Relaxed structures: ZrNI on SnS

In the stack, the two sheets are strained by up to about 3% to share a cell.

The stack (I24N24S16Sn16Zr24), relaxed in r2SCAN+rVV10:
104
Lattice="9.7104 0 0 -2.8934 14.5383 0 0 0 27.4955" pbc="T T F"
Sn 3.071 0.818 7.022
Sn 8.773 2.635 7.026
Sn 4.769 4.457 7.033
Sn 0.765 6.277 7.034
Sn 6.475 8.096 7.031
Sn 2.473 9.91 7.034
Sn -1.526 11.727 7.033
Sn 4.181 13.541 7.026
S 9.498 0.086 7.407
S 5.493 1.905 7.399
S 1.489 3.72 7.366
S 7.194 5.538 7.356
S 3.191 7.354 7.388
S -0.811 9.173 7.408
S 4.897 10.987 7.403
S 0.898 12.802 7.397
S 2.652 0.983 9.551
S 8.351 2.813 9.562
S 4.345 4.629 9.574
S 0.339 6.443 9.575
S 6.048 8.256 9.57
S 2.046 10.085 9.574
S -1.946 11.9 9.571
S 3.765 13.709 9.558
Sn 5.929 1.72 9.928
Sn 1.912 3.536 9.892
Sn 7.601 5.373 9.887
Sn 3.604 7.193 9.921
Sn -0.38 9.005 9.944
Sn 5.335 10.819 9.936
Sn 1.322 12.649 9.931
Sn -2.678 14.456 9.938
I 2.39 0.575 13.49
I 8.619 1.791 13.494
I 5.135 3.011 13.514
I 1.663 4.222 13.54
I 7.909 5.42 13.544
I 4.435 6.624 13.521
I 0.948 7.837 13.496
I 7.17 9.052 13.495
I 3.687 10.26 13.504
I 0.209 11.469 13.507
I 6.447 12.686 13.502
I 2.974 13.902 13.495
Zr 4.465 0.976 15.724
Zr 0.987 2.19 15.73
Zr 7.219 3.401 15.735
Zr 3.742 4.611 15.737
Zr 0.266 5.826 15.741
Zr 6.497 7.038 15.737
Zr 3.019 8.248 15.73
Zr -0.46 9.461 15.726
Zr 5.77 10.67 15.725
Zr 2.293 11.879 15.724
Zr -1.184 13.094 15.725
Zr 5.049 14.305 15.724
N 0.315 0.169 16.139
N 6.547 1.379 16.139
N 3.071 2.586 16.144
N -0.407 3.8 16.15
N 5.826 5.017 16.15
N 2.352 6.231 16.149
N -1.128 7.444 16.146
N 5.101 8.652 16.143
N 1.623 9.859 16.142
N -1.857 11.074 16.141
N 4.376 12.285 16.138
N 0.901 13.493 16.137
N 4.459 0.975 17.889
N 0.982 2.188 17.892
N 7.211 3.4 17.894
N 3.735 4.61 17.896
N 0.258 5.826 17.897
N 6.49 7.04 17.895
N 3.013 8.25 17.894
N -0.466 9.463 17.891
N 5.764 10.673 17.89
N 2.289 11.882 17.889
N -1.189 13.095 17.888
N 5.042 14.306 17.888
Zr 0.31 0.17 18.305
Zr 6.541 1.38 18.305
Zr 3.065 2.589 18.308
Zr -0.413 3.803 18.31
Zr 5.819 5.017 18.31
Zr 2.343 6.229 18.311
Zr -1.136 7.444 18.31
Zr 5.094 8.655 18.308
Zr 1.618 9.863 18.307
Zr -1.861 11.076 18.305
Zr 4.371 12.287 18.303
Zr 0.895 13.496 18.305
I 2.387 0.573 20.524
I 8.619 1.784 20.524
I 5.142 2.996 20.525
I 1.664 4.208 20.526
I 7.896 5.42 20.525
I 4.418 6.632 20.526
I 0.94 7.844 20.526
I 7.173 9.056 20.525
I 3.695 10.268 20.525
I 0.217 11.479 20.524
I 6.449 12.689 20.523
I 2.972 13.9 20.523
